Relaxed structures from a DFT study of these cases:
- tricarbonyl(trimethylenemethane)ruthenium adsorbed on a full inhibitor layer of methanesulfonic acid (bound by MeSO3H + OH* → CH3SO3* + H2O; 0.7 per nm²) on methylated amorphous SiO2 (a model of SiOCH), with 2.8 Si-CH3 and 1.4 OH per nm²
- the reaction Ru(tmm)(CO)3 → Ru(tmm)(CO)2* + CO (Ru(tmm)(CO)3 = tricarbonyl(trimethylenemethane)ruthenium) at a full inhibitor layer of methanesulfonic acid (bound by MeSO3H + OH* → CH3SO3* + H2O; 0.7 per nm²) on methylated amorphous SiO2 (a model of SiOCH), with 2.8 Si-CH3 and 1.4 OH per nm²
- the reaction [CH3O3S]* + Ru(tmm)(CO)3 → [CH3O3S]Ru(tmm)(CO)2* + CO (Ru(tmm)(CO)3 = tricarbonyl(trimethylenemethane)ruthenium) at a full inhibitor layer of methanesulfonic acid (bound by MeSO3H + OH* → CH3SO3* + H2O; 0.7 per nm²) on methylated amorphous SiO2 (a model of SiOCH), with 2.8 Si-CH3 and 1.4 OH per nm²
- the reaction O-H* + Ru(tmm)(CO)3 → O-Ru(CO)3(tmm·H)* (Ru(tmm)(CO)3 = tricarbonyl(trimethylenemethane)ruthenium) at a full inhibitor layer of methanesulfonic acid (bound by MeSO3H + OH* → CH3SO3* + H2O; 0.7 per nm²) on methylated amorphous SiO2 (a model of SiOCH), with 2.8 Si-CH3 and 1.4 OH per nm²

They can include metastable forms and reference structures, such as a clean host or a free molecule. Learned potentials proposed many of the starting structures, and made any amorphous part.

A slab (C12H28O61RuSSi29), relaxed in r2SCAN+rVV10 with the first 34 atoms held:
132
Lattice="12.0481 0 0 -0.1842 12.0409 0 0 0 30" pbc="T T F"
H 6.495 8.504 6
H 1.397 2.37 6.221
H 5.891 4.253 6.189
H 11.44 11.547 6.236
O 0.269 11.591 6.618
O 0.771 2.226 6.933
O 8.161 3.645 7.092
H 10.633 4.226 7.212
Si 6.606 3.958 7.436
Si 6.571 8.685 7.449
Si 0.771 0.764 7.654
O 7.192 10.182 7.744
H 2.94 4.14 7.884
Si 9.444 3.98 8.027
O 5.941 2.668 8.148
O 7.549 7.546 8.092
O 5.076 8.57 8.086
O 2.237 0.405 8.21
O 6.488 5.182 8.481
O 9.145 0.083 8.704
O 11.695 0.874 8.784
O 9.067 5.368 8.81
O 3.884 10.753 8.875
O 9.703 2.679 8.951
Si 7.654 6.183 8.968
Si 7.948 10.878 9.001
Si 3.326 0.06 9.346
Si 10.2 1.178 9.301
Si 4.285 9.267 9.312
O 8.806 9.659 9.647
O 2.968 8.441 9.835
O 6.863 11.426 10.101
O 5.329 9.28 10.562
O 2.308 11.819 10.685
Si 3.011 4.297 9.331
O 3.004 5.892 9.463
O 4.475 1.163 9.66
Si 5.364 2.516 9.667
O 4.381 3.747 9.989
O 1.799 3.597 10.153
O 7.306 6.464 10.514
Si 2.851 7.022 10.578
O 6.541 2.634 10.798
O 10.325 1.091 10.906
Si 9.199 9.485 11.216
O 1.412 6.789 11.296
O 10.67 10.038 11.504
O 11.74 3.255 11.564
O 4.144 7.024 11.571
Si 1.316 3.306 11.675
O 9.022 7.97 11.716
Si 7.085 11.468 11.715
Si 10.472 2.336 11.929
O 9.044 3.155 11.877
Si 7.68 7.089 11.948
Si 4.976 8.391 11.917
Si 7.575 2.416 12.028
Si 2.014 0.289 12.139
O 7.929 0.85 12.057
O 8.172 10.356 12.101
O 1.988 1.924 12.211
O 0.314 11.836 12.302
O 6.417 7.961 12.515
O 1.708 4.569 12.645
O 5.859 11.27 12.748
Si 1.169 6.11 12.757
Si 11.452 10.618 12.791
O 3.995 9.215 12.894
O 8.012 5.954 13.02
O 2.77 11.571 13.21
O 0.286 9.365 13.295
O 10.752 1.816 13.428
O 11.714 6.106 13.372
O 7.052 2.767 13.523
H 9.213 3.897 13.723
O 1.94 7.168 13.741
O 10.436 11.248 13.926
Si 3.358 10.265 13.958
Si 1.141 8.473 14.344
Si 5.947 11.257 14.414
Si 10.258 0.7 14.473
O 9.164 4.273 14.613
Si 8.507 5.772 14.563
H 7.028 9.127 14.735
H 8.262 10.377 14.726
O 8.72 0.992 14.799
O 6.182 0.744 14.924
Si 7.335 1.877 14.895
Si 11.302 6.471 14.946
O 9.714 6.813 14.936
O 2.274 9.482 14.896
O 4.524 10.705 14.962
O 1.196 0.576 15.078
C 7.257 10.143 15.063
H 6.231 5.485 15.411
O 0.065 7.85 15.378
C 7.108 6.058 15.711
H 6.834 7.115 15.694
H 11.336 4.18 15.838
O 10.987 0.927 15.946
H 2.935 6.445 15.965
H 0.822 5.012 16.129
C 11.785 5.134 16.107
H 7.231 10.162 16.155
S 0.478 0.768 16.306
C 7.226 2.786 16.482
H 6.341 3.422 16.516
H 3.203 4.744 16.616
H -0.144 10.511 16.576
H 8.106 3.388 16.688
H 7.353 5.802 16.742
C 3.327 5.813 16.753
H 4.055 8.364 17.032
H 11.472 5.384 17.124
O 0.824 1.845 17.174
C 0.273 11.295 17.204
H 7.12 2.035 17.269
C 4.435 6.283 17.521
H 1.308 11.065 17.451
C 4.436 7.687 17.788
H 11.731 11.43 18.107
O 0.485 8.388 18.353
H 4.709 4.376 18.52
C 1.361 7.666 18.507
H 5.19 8.09 18.454
C 4.804 5.45 18.623
Ru 2.84 6.506 18.839
H 5.565 5.798 19.311
C 1.787 4.99 19.357
O 1.169 4.076 19.652
C 3.167 7.161 20.602
O 3.414 7.555 21.647

A slab (C12H28O61RuSSi29), relaxed in r2SCAN+rVV10 with the first 34 atoms held:
132
Lattice="12.0481 0 0 -0.1842 12.0409 0 0 0 30" pbc="T T F"
H 6.495 8.504 6
H 1.397 2.37 6.221
H 5.891 4.253 6.189
H 11.44 11.547 6.235
O 0.269 11.591 6.618
O 0.771 2.226 6.933
O 8.161 3.645 7.092
H 10.633 4.226 7.212
Si 6.606 3.958 7.436
Si 6.571 8.685 7.449
Si 0.771 0.764 7.654
O 7.192 10.182 7.744
H 2.94 4.14 7.884
Si 9.444 3.98 8.027
O 5.941 2.668 8.148
O 7.549 7.546 8.092
O 5.076 8.57 8.086
O 2.237 0.405 8.21
O 6.488 5.182 8.481
O 9.145 0.083 8.704
O 11.695 0.874 8.784
O 9.067 5.368 8.81
O 3.884 10.753 8.875
O 9.703 2.679 8.951
Si 7.654 6.183 8.968
Si 7.948 10.878 9.001
Si 3.326 0.06 9.346
Si 10.2 1.178 9.301
Si 4.285 9.267 9.312
O 8.806 9.659 9.647
O 2.968 8.441 9.835
O 6.863 11.426 10.101
O 5.329 9.28 10.562
O 2.308 11.819 10.685
Si 3.01 4.297 9.331
O 3.003 5.892 9.463
O 4.475 1.163 9.66
Si 5.363 2.516 9.667
O 4.381 3.746 9.989
O 1.798 3.597 10.152
O 7.313 6.462 10.517
Si 2.851 7.021 10.578
O 6.542 2.634 10.797
O 10.324 1.091 10.907
Si 9.201 9.487 11.215
O 1.414 6.79 11.299
O 10.672 10.045 11.495
O 11.74 3.253 11.566
O 4.146 7.023 11.569
Si 1.316 3.308 11.675
O 9.026 7.973 11.718
Si 7.086 11.467 11.715
Si 10.473 2.334 11.932
O 9.044 3.154 11.88
Si 4.976 8.39 11.916
Si 7.575 2.417 12.028
Si 7.685 7.091 11.951
Si 2.017 0.293 12.138
O 7.926 0.85 12.059
O 8.176 10.357 12.101
O 1.989 1.926 12.211
O 0.317 11.839 12.308
O 6.419 7.962 12.514
O 1.706 4.569 12.644
O 5.86 11.262 12.746
Si 1.175 6.11 12.762
Si 11.451 10.62 12.785
O 3.992 9.215 12.89
O 8.022 5.965 13.032
O 2.778 11.58 13.208
O 0.281 9.364 13.285
O 10.753 1.812 13.431
O 11.72 6.11 13.38
O 7.053 2.77 13.522
H 9.208 3.895 13.731
O 1.942 7.174 13.741
O 10.43 11.244 13.918
Si 3.36 10.269 13.953
Si 1.142 8.477 14.333
Si 5.949 11.253 14.411
Si 10.253 0.695 14.472
O 9.172 4.275 14.619
Si 8.516 5.774 14.575
H 7.03 9.125 14.746
H 8.265 10.374 14.722
O 8.717 0.996 14.802
O 6.179 0.74 14.916
Si 7.328 1.878 14.894
O 2.268 9.492 14.886
Si 11.316 6.474 14.955
O 9.726 6.808 14.96
O 4.528 10.697 14.959
O 1.192 0.508 15.109
C 7.26 10.143 15.064
H 6.252 5.463 15.435
O 0.068 7.866 15.38
O 3.541 5.028 15.452
C 7.117 6.059 15.726
H 6.823 7.111 15.691
O 10.98 0.901 15.95
H 11.311 4.213 15.923
H 0.86 4.959 16.015
C 11.837 5.148 16.112
H 7.239 10.173 16.157
S 0.46 0.688 16.329
C 7.196 2.786 16.477
H 6.283 3.381 16.506
C 3.577 5.447 16.516
H 11.818 10.435 16.531
H 8.047 3.426 16.687
H 4.356 8.469 16.737
H 7.378 5.822 16.757
H 11.652 5.445 17.148
H 1.95 8.108 17.117
O 0.817 1.727 17.235
C 0.201 11.19 17.187
H 7.118 2.037 17.269
H 1.226 10.926 17.441
C 4.537 8.166 17.761
C 2.18 7.82 18.132
H 5.541 8.325 18.138
H 11.649 11.323 18.084
Ru 3.682 6.158 18.292
C 3.446 8.189 18.685
C 5.313 5.298 18.778
H 1.333 7.699 18.798
O 6.304 4.83 19.113
C 2.498 4.889 19.106
O 1.761 4.178 19.612
C 3.724 7.637 19.975
H 4.708 7.782 20.403
H 2.911 7.521 20.68

A slab (C12H28O61RuSSi29), relaxed in r2SCAN+rVV10 with the first 34 atoms held:
132
Lattice="12.0481 0 0 -0.1842 12.0409 0 0 0 30" pbc="T T F"
H 6.495 8.504 6
H 1.397 2.37 6.221
H 5.891 4.253 6.189
H 11.44 11.547 6.236
O 0.269 11.591 6.618
O 0.771 2.226 6.933
O 8.161 3.645 7.092
H 10.633 4.226 7.212
Si 6.606 3.958 7.436
Si 6.571 8.685 7.449
Si 0.771 0.764 7.654
O 7.192 10.182 7.744
H 2.94 4.14 7.884
Si 9.444 3.98 8.027
O 5.941 2.668 8.148
O 7.549 7.546 8.092
O 5.076 8.57 8.086
O 2.237 0.405 8.21
O 6.488 5.182 8.481
O 9.145 0.083 8.704
O 11.695 0.874 8.784
O 9.067 5.368 8.81
O 3.884 10.753 8.875
O 9.703 2.679 8.951
Si 7.654 6.183 8.968
Si 7.948 10.878 9.001
Si 3.326 0.06 9.346
Si 10.2 1.178 9.301
Si 4.285 9.267 9.312
O 8.806 9.659 9.647
O 2.968 8.441 9.835
O 6.863 11.426 10.101
O 5.329 9.28 10.562
O 2.308 11.819 10.685
Si 3.008 4.296 9.331
O 3.002 5.891 9.464
O 4.475 1.163 9.66
Si 5.363 2.517 9.666
O 4.379 3.745 9.989
O 1.797 3.595 10.154
O 7.314 6.461 10.519
Si 2.852 7.022 10.577
O 6.542 2.638 10.795
O 10.324 1.089 10.906
Si 9.206 9.486 11.214
O 1.413 6.792 11.294
O 10.681 10.035 11.493
O 11.735 3.254 11.567
O 4.146 7.023 11.569
Si 1.31 3.307 11.675
O 9.024 7.973 11.72
Si 7.086 11.465 11.715
Si 10.471 2.33 11.934
O 9.043 3.15 11.885
Si 4.975 8.393 11.916
Si 7.57 2.417 12.029
Si 7.683 7.091 11.954
Si 2.019 0.289 12.141
O 7.919 0.851 12.056
O 8.183 10.362 12.097
O 1.979 1.923 12.216
O 0.326 11.821 12.321
O 6.417 7.963 12.516
O 1.701 4.571 12.645
O 5.861 11.252 12.745
Si 1.167 6.115 12.754
Si 11.453 10.602 12.792
O 3.986 9.217 12.885
O 8.017 5.968 13.04
O 2.791 11.592 13.212
O 0.266 9.341 13.305
O 10.758 1.801 13.43
O 11.709 6.121 13.362
O 7.041 2.773 13.52
H 9.202 3.889 13.718
O 1.942 7.162 13.744
O 10.419 11.232 13.91
Si 3.359 10.271 13.953
Si 1.145 8.464 14.352
Si 5.951 11.249 14.412
Si 10.242 0.683 14.463
O 9.174 4.264 14.609
Si 8.516 5.762 14.579
H 8.263 10.355 14.652
O 8.705 0.989 14.776
H 7.019 9.127 14.817
O 6.166 0.741 14.907
Si 7.32 1.873 14.889
Si 11.32 6.46 14.947
O 2.266 9.495 14.878
O 9.729 6.789 14.972
O 4.533 10.682 14.961
C 7.277 10.159 15.063
O 1.168 0.324 15.202
H 6.245 5.46 15.45
O 0.075 7.84 15.396
C 7.122 6.04 15.74
H 6.846 7.097 15.723
H 11.418 4.148 15.782
O 10.956 0.885 15.945
H 0.904 5.004 16.008
H 4.157 7.72 15.994
C 11.865 5.103 16.057
H 7.319 10.247 16.151
H 3.646 5.985 16.326
H 11.476 10.282 16.347
S 0.376 0.472 16.389
C 7.219 2.766 16.482
H 6.31 3.363 16.546
H 8.079 3.398 16.678
C 3.701 7.01 16.674
H 7.384 5.786 16.767
H 11.606 5.32 17.096
C -0.1 10.922 17.09
H 7.157 2.007 17.265
O 0.773 1.383 17.409
H 0.873 10.517 17.365
H 3.388 9.538 17.465
C 2.712 7.479 17.594
H 11.313 11.039 17.966
C 2.948 8.791 18.115
H 2.19 5.476 18.257
O 6.959 8.781 18.277
C 5.999 8.188 18.48
C 2.272 6.514 18.554
Ru 4.388 7.216 18.802
H 2.312 9.155 18.913
O 5.667 4.451 19.043
C 5.198 5.493 18.969
H 1.611 6.834 19.35
C 4.281 7.596 20.674
O 4.177 7.831 21.788

A slab (C12H28O61RuSSi29), relaxed in r2SCAN+rVV10 with the first 34 atoms held:
132
Lattice="12.0481 0 0 -0.1842 12.0409 0 0 0 30" pbc="T T F"
H 6.495 8.504 6
H 1.397 2.37 6.221
H 5.891 4.253 6.189
H 11.44 11.547 6.235
O 0.269 11.591 6.618
O 0.771 2.226 6.933
O 8.161 3.645 7.092
H 10.633 4.226 7.212
Si 6.606 3.958 7.436
Si 6.571 8.685 7.449
Si 0.771 0.764 7.654
O 7.192 10.182 7.744
H 2.94 4.14 7.884
Si 9.444 3.98 8.027
O 5.941 2.668 8.148
O 7.549 7.546 8.092
O 5.076 8.57 8.086
O 2.237 0.405 8.21
O 6.488 5.182 8.481
O 9.145 0.083 8.704
O 11.695 0.874 8.784
O 9.067 5.368 8.81
O 3.884 10.753 8.875
O 9.703 2.679 8.951
Si 7.654 6.183 8.968
Si 7.948 10.878 9.001
Si 3.326 0.06 9.346
Si 10.2 1.178 9.301
Si 4.285 9.267 9.312
O 8.806 9.659 9.647
O 2.968 8.441 9.835
O 6.863 11.426 10.101
O 5.329 9.28 10.562
O 2.308 11.819 10.685
Si 3.017 4.311 9.323
O 3.068 5.907 9.412
O 4.47 1.16 9.655
Si 5.349 2.515 9.65
O 4.368 3.738 9.991
O 1.795 3.665 10.168
Si 2.866 7.012 10.541
O 7.384 6.365 10.562
O 6.535 2.632 10.747
O 10.303 1.086 10.911
O 1.398 6.776 11.18
Si 9.201 9.463 11.217
O 11.711 3.259 11.502
O 10.677 10.021 11.504
O 4.131 7.014 11.567
O 9.019 3.19 11.729
Si 1.274 3.343 11.669
O 9.014 7.954 11.739
Si 7.101 11.475 11.713
Si 10.425 2.382 11.886
Si 4.973 8.381 11.901
Si 7.573 2.479 11.968
Si 7.707 7.017 12.01
Si 1.995 0.311 12.13
O 7.856 0.889 12.109
O 8.212 10.385 12.093
O 1.962 1.955 12.201
O 0.286 11.88 12.307
O 6.423 7.937 12.439
O 1.558 4.626 12.66
Si 1.072 6.195 12.655
O 5.891 11.162 12.736
Si 11.381 10.691 12.794
O 3.993 9.211 12.88
O 11.581 6.375 13.144
O 2.75 11.584 13.208
O 7.984 6.012 13.259
O 10.669 1.921 13.417
O 7.052 2.962 13.422
O 0.191 9.48 13.423
O 1.872 7.233 13.635
O 10.289 11.364 13.841
Si 3.361 10.269 13.938
Si 1.118 8.51 14.336
Si 10.112 0.804 14.425
Si 5.927 11.338 14.384
O 6.025 0.881 14.641
H 6.559 8.28 14.562
Si 11.145 6.643 14.727
H 8.07 10.07 14.717
O 8.612 1.243 14.824
Si 7.152 2.029 14.764
O 9.644 7.242 14.805
Si 8.197 6.431 14.873
O 2.285 9.482 14.88
O 4.541 10.708 14.935
H 10.951 4.235 15.078
H 5.841 6.786 15.106
O 1.092 0.414 15.17
C 6.695 7.457 15.248
C 7.325 10.578 15.329
O 0.08 7.818 15.374
H 0.517 4.831 15.47
C 11.496 5.047 15.561
O 10.859 0.911 15.909
H 7.832 11.342 15.915
O 8.391 5.338 16.047
H 6.903 9.86 16.026
H 5.63 3.238 16.113
H 11.368 10.284 16.13
S 0.268 0.465 16.34
C 6.661 2.912 16.281
H 6.645 7.845 16.259
H 7.271 3.776 16.511
H 9.503 3.482 16.617
H 11.236 5.053 16.612
C 11.836 10.869 16.921
H 6.642 2.195 17.104
H 0.759 10.448 17.177
O 0.635 1.299 17.44
O 9.249 8.778 17.511
H 10.799 2.863 17.645
C 9.732 3.069 17.602
C 8.868 7.711 17.639
H 9.187 2.133 17.711
O 5.182 6.045 17.819
H 11.191 10.924 17.794
C 6.319 6.061 17.862
Ru 8.222 5.972 18.145
H 11.124 5.229 18.491
C 9.347 4.029 18.68
H 7.38 3.2 18.892
C 10.176 5.128 19.001
C 8.058 3.963 19.248
C 7.992 6.642 19.856
H 10.172 5.528 20.008
H 7.894 4.277 20.272
O 7.837 7.092 20.898

A slab (C5H22O58SSi29), relaxed in r2SCAN+rVV10 with the first 34 atoms held:
115
Lattice="12.0481 0 0 -0.1842 12.0409 0 0 0 25" pbc="T T F"
H 6.495 8.504 6
H 1.397 2.37 6.221
H 5.891 4.253 6.189
H 11.44 11.547 6.235
O 0.269 11.591 6.618
O 0.771 2.226 6.933
O 8.161 3.645 7.092
H 10.633 4.226 7.212
Si 6.606 3.958 7.436
Si 6.571 8.685 7.449
Si 0.771 0.764 7.654
O 7.192 10.182 7.744
H 2.94 4.14 7.884
Si 9.444 3.98 8.027
O 5.941 2.668 8.148
O 7.549 7.546 8.092
O 5.076 8.57 8.086
O 2.237 0.405 8.21
O 6.488 5.182 8.481
O 9.145 0.083 8.704
O 11.695 0.874 8.784
O 9.067 5.368 8.81
O 3.884 10.753 8.875
O 9.703 2.679 8.951
Si 7.654 6.183 8.968
Si 7.948 10.878 9.001
Si 3.326 0.06 9.347
Si 10.2 1.178 9.301
Si 4.285 9.267 9.312
O 8.806 9.659 9.647
O 2.968 8.441 9.835
O 6.863 11.426 10.101
O 5.329 9.28 10.562
O 2.308 11.819 10.685
Si 3.009 4.296 9.331
O 3.001 5.891 9.464
O 4.475 1.163 9.66
Si 5.363 2.516 9.666
O 4.38 3.746 9.989
O 1.797 3.595 10.152
O 7.312 6.46 10.518
Si 2.85 7.022 10.577
O 6.541 2.636 10.797
O 10.324 1.09 10.906
Si 9.2 9.485 11.215
O 1.411 6.793 11.295
O 10.673 10.036 11.497
O 11.735 3.254 11.564
O 4.144 7.023 11.569
Si 1.311 3.307 11.674
O 9.022 7.971 11.719
Si 7.086 11.468 11.714
Si 10.471 2.332 11.932
O 9.043 3.153 11.884
Si 4.974 8.392 11.916
Si 7.572 2.417 12.029
Si 7.681 7.089 11.952
Si 2.014 0.289 12.139
O 7.926 0.851 12.055
O 8.176 10.359 12.101
O 1.982 1.924 12.213
O 0.317 11.829 12.309
O 6.416 7.96 12.514
O 1.698 4.571 12.643
O 5.859 11.266 12.744
Si 1.164 6.114 12.754
Si 11.453 10.609 12.788
O 3.989 9.217 12.888
O 8.016 5.965 13.036
O 2.773 11.579 13.212
O 0.277 9.352 13.298
O 10.758 1.808 13.43
O 11.705 6.122 13.361
O 7.045 2.768 13.522
H 9.203 3.893 13.727
O 1.937 7.162 13.745
O 10.432 11.237 13.92
Si 3.356 10.266 13.957
Si 1.143 8.467 14.348
Si 5.946 11.254 14.411
Si 10.251 0.69 14.467
O 9.161 4.266 14.618
Si 8.508 5.766 14.578
H 7.047 9.131 14.699
H 8.266 10.394 14.744
O 8.714 0.99 14.785
O 6.178 0.741 14.921
Si 7.329 1.874 14.891
Si 11.314 6.465 14.945
O 2.266 9.489 14.888
O 9.722 6.793 14.969
O 4.525 10.701 14.958
O 1.189 0.534 15.132
C 7.257 10.14 15.056
H 6.228 5.48 15.422
O 0.066 7.85 15.388
C 7.104 6.054 15.726
H 6.835 7.113 15.701
H 11.407 4.161 15.791
O 10.964 0.895 15.951
H 0.894 5.009 16.029
C 11.855 5.115 16.065
H 7.21 10.134 16.148
S 0.433 0.641 16.346
H 11.75 10.388 16.398
C 7.229 2.769 16.485
H 6.33 3.383 16.539
H 8.101 3.386 16.684
H 7.351 5.799 16.757
H 11.584 5.335 17.1
C 0.142 11.092 17.102
O 0.777 1.615 17.327
H 7.151 2.008 17.265
H 1.162 10.794 17.342
H 11.587 11.177 18.003

A slab (C12H28O61RuSSi29), relaxed in r2SCAN+rVV10 with the first 34 atoms held:
132
Lattice="12.0481 0 0 -0.1842 12.0409 0 0 0 30" pbc="T T F"
H 6.495 8.504 6
H 1.397 2.37 6.221
H 5.891 4.253 6.189
H 11.44 11.547 6.235
O 0.269 11.591 6.618
O 0.771 2.226 6.933
O 8.161 3.645 7.092
H 10.633 4.226 7.212
Si 6.606 3.958 7.436
Si 6.571 8.685 7.449
Si 0.771 0.764 7.654
O 7.192 10.182 7.744
H 2.94 4.14 7.884
Si 9.444 3.98 8.027
O 5.941 2.668 8.148
O 7.549 7.546 8.092
O 5.076 8.57 8.086
O 2.237 0.405 8.21
O 6.488 5.182 8.481
O 9.145 0.083 8.704
O 11.695 0.874 8.784
O 9.067 5.368 8.81
O 3.884 10.753 8.875
O 9.703 2.679 8.951
Si 7.654 6.183 8.968
Si 7.948 10.878 9.001
Si 3.326 0.06 9.346
Si 10.2 1.178 9.301
Si 4.285 9.267 9.312
O 8.806 9.659 9.647
O 2.968 8.441 9.835
O 6.863 11.426 10.101
O 5.329 9.28 10.562
O 2.308 11.819 10.685
Si 3.014 4.297 9.33
O 3.005 5.891 9.476
O 4.471 1.165 9.662
Si 5.362 2.517 9.665
O 4.387 3.753 9.982
O 1.808 3.581 10.145
O 7.318 6.456 10.519
Si 2.841 7.025 10.584
O 6.549 2.635 10.782
O 10.322 1.086 10.906
Si 9.204 9.491 11.216
O 1.394 6.793 11.283
O 11.73 3.256 11.532
O 10.677 10.041 11.509
O 4.126 7.039 11.59
Si 1.303 3.302 11.661
O 9.027 7.976 11.719
Si 7.084 11.476 11.711
Si 10.465 2.343 11.917
O 9.042 3.163 11.858
Si 4.982 8.395 11.917
Si 7.575 2.427 12.015
Si 7.691 7.086 11.952
Si 2.019 0.282 12.146
O 7.922 0.858 12.062
O 8.169 10.361 12.092
O 1.957 1.917 12.219
O 0.327 11.824 12.356
O 6.421 7.954 12.508
O 1.674 4.571 12.629
Si 1.138 6.114 12.744
O 5.847 11.28 12.735
Si 11.439 10.611 12.817
O 4.04 9.256 12.897
O 8.023 5.968 13.042
O 0.253 9.354 13.337
O 2.775 11.596 13.252
O 10.749 1.838 13.422
O 11.682 6.115 13.357
O 7.057 2.802 13.504
C 4.29 3.538 13.557
O 1.917 7.153 13.73
H 9.208 3.909 13.755
O 10.367 11.267 13.885
Si 3.367 10.266 13.97
Si 1.138 8.458 14.364
Si 5.971 11.277 14.394
Si 10.232 0.721 14.455
H 7.073 9.154 14.517
O 4.247 4.002 14.584
O 9.143 4.279 14.645
Si 8.501 5.785 14.593
H 8.288 10.414 14.612
O 8.701 1.042 14.794
O 6.173 0.768 14.875
Si 7.313 1.919 14.884
O 2.319 9.427 14.861
C 7.296 10.132 14.95
Si 11.312 6.454 14.95
O 9.723 6.803 14.978
O 4.549 10.711 14.995
O 0.071 7.827 15.402
H 6.214 5.546 15.456
O 0.737 11.582 15.578
C 7.101 6.114 15.732
H 6.848 7.176 15.676
H 11.435 4.132 15.763
O 10.99 0.925 15.907
H 0.897 5.018 16.039
H 7.294 10.033 16.033
C 11.854 5.093 16.056
H 10.456 10.183 16.282
C 7.142 2.834 16.455
H 6.23 3.431 16.457
S -0.161 12.03 16.604
H 7.995 3.465 16.683
H 7.351 5.89 16.77
O 3.483 1.819 16.997
C 3.82 0.728 17.125
H 11.563 5.296 17.089
C 10.88 10.687 17.149
H 7.034 2.084 17.24
Ru 4.305 11.02 17.423
H 7.214 11.369 17.515
H 6.307 8.952 17.597
C 2.679 10.108 17.554
O 0.518 0.707 17.729
H 11.534 10.008 17.691
H 10.108 11.089 17.802
O 1.733 9.517 17.851
C 6.374 11.619 18.152
C 5.534 9.326 18.259
H 6.593 0.562 18.604
H 4.953 8.569 18.771
C 5.701 10.596 18.881
C 4.512 11.08 19.543
H 4.71 0.038 19.964
H 3.884 10.369 20.066

A slab (C11H28O60RuSSi29), relaxed in r2SCAN+rVV10 with the first 34 atoms held:
130
Lattice="12.0481 0 0 -0.1842 12.0409 0 0 0 30" pbc="T T F"
H 6.495 8.504 6
H 1.397 2.37 6.221
H 5.891 4.253 6.189
H 11.44 11.547 6.235
O 0.269 11.591 6.618
O 0.771 2.226 6.933
O 8.161 3.645 7.092
H 10.633 4.226 7.212
Si 6.606 3.958 7.436
Si 6.571 8.685 7.449
Si 0.771 0.764 7.654
O 7.192 10.182 7.744
H 2.94 4.14 7.884
Si 9.444 3.98 8.027
O 5.941 2.668 8.148
O 7.549 7.546 8.092
O 5.076 8.57 8.086
O 2.237 0.405 8.21
O 6.488 5.182 8.481
O 9.145 0.083 8.704
O 11.695 0.874 8.784
O 9.067 5.368 8.81
O 3.884 10.753 8.875
O 9.703 2.679 8.951
Si 7.654 6.183 8.968
Si 7.948 10.878 9.001
Si 3.326 0.06 9.346
Si 10.2 1.178 9.301
Si 4.285 9.267 9.312
O 8.806 9.659 9.647
O 2.968 8.441 9.835
O 6.863 11.426 10.101
O 5.329 9.28 10.562
O 2.308 11.819 10.685
Si 3.013 4.297 9.331
O 3.009 5.891 9.472
O 4.473 1.164 9.661
Si 5.362 2.516 9.663
O 4.383 3.747 9.989
O 1.805 3.584 10.148
O 7.318 6.46 10.517
Si 2.844 7.024 10.583
O 6.547 2.634 10.781
O 10.322 1.09 10.907
Si 9.208 9.494 11.216
O 1.399 6.787 11.285
O 11.738 3.252 11.544
O 10.679 10.051 11.506
O 4.131 7.037 11.585
Si 1.312 3.303 11.668
O 9.031 7.979 11.718
Si 7.083 11.475 11.712
Si 10.468 2.343 11.923
O 9.04 3.16 11.871
Si 7.695 7.089 11.949
Si 4.984 8.393 11.916
Si 7.57 2.427 12.019
Si 2.025 0.284 12.148
O 7.918 0.858 12.061
O 8.17 10.362 12.092
O 1.983 1.92 12.218
O 0.331 11.832 12.362
O 6.424 7.955 12.508
O 1.692 4.569 12.634
Si 1.147 6.109 12.748
O 5.847 11.274 12.736
Si 11.437 10.619 12.817
O 4.037 9.25 12.896
O 8.031 5.965 13.031
O 0.245 9.358 13.338
O 2.78 11.594 13.251
O 10.754 1.838 13.427
O 11.69 6.103 13.36
O 7.02 2.799 13.496
H 9.208 3.901 13.746
O 1.917 7.159 13.729
O 10.36 11.273 13.881
Si 3.367 10.261 13.97
Si 1.132 8.46 14.362
Si 5.972 11.266 14.396
Si 10.223 0.725 14.457
H 7.091 9.15 14.497
O 9.136 4.269 14.637
Si 8.499 5.777 14.583
H 8.292 10.419 14.625
O 8.692 1.058 14.782
O 6.17 0.755 14.882
Si 7.294 1.92 14.877
Si 11.311 6.448 14.95
O 2.312 9.429 14.861
C 7.299 10.123 14.947
O 9.721 6.794 14.974
O 4.549 10.699 14.996
H 6.219 5.491 15.434
O 0.066 7.824 15.399
H 6.795 7.147 15.62
O 0.723 11.58 15.576
C 7.084 6.096 15.707
H 11.417 4.132 15.775
O 10.972 0.917 15.915
H 7.287 10.007 16.029
H 0.885 5.006 16.052
C 11.843 5.091 16.064
H 10.43 10.184 16.273
C 7.125 2.825 16.455
H 6.162 3.335 16.509
H 7.928 3.531 16.642
S -0.176 12.02 16.605
H 7.327 5.906 16.753
O 3.455 1.799 17.047
H 11.548 5.303 17.094
C 10.868 10.672 17.143
C 3.804 0.71 17.153
H 7.132 2.07 17.242
Ru 4.3 11.004 17.431
H 7.206 11.365 17.498
H 6.306 8.941 17.581
C 2.673 10.094 17.562
O 0.502 0.691 17.734
H 11.526 9.982 17.665
H 10.106 11.067 17.812
O 1.723 9.508 17.855
C 6.372 11.609 18.146
C 5.539 9.311 18.252
H 6.589 0.551 18.6
H 4.964 8.552 18.768
C 5.709 10.58 18.876
C 4.523 11.058 19.55
H 4.722 0.014 19.974
H 3.902 10.343 20.076
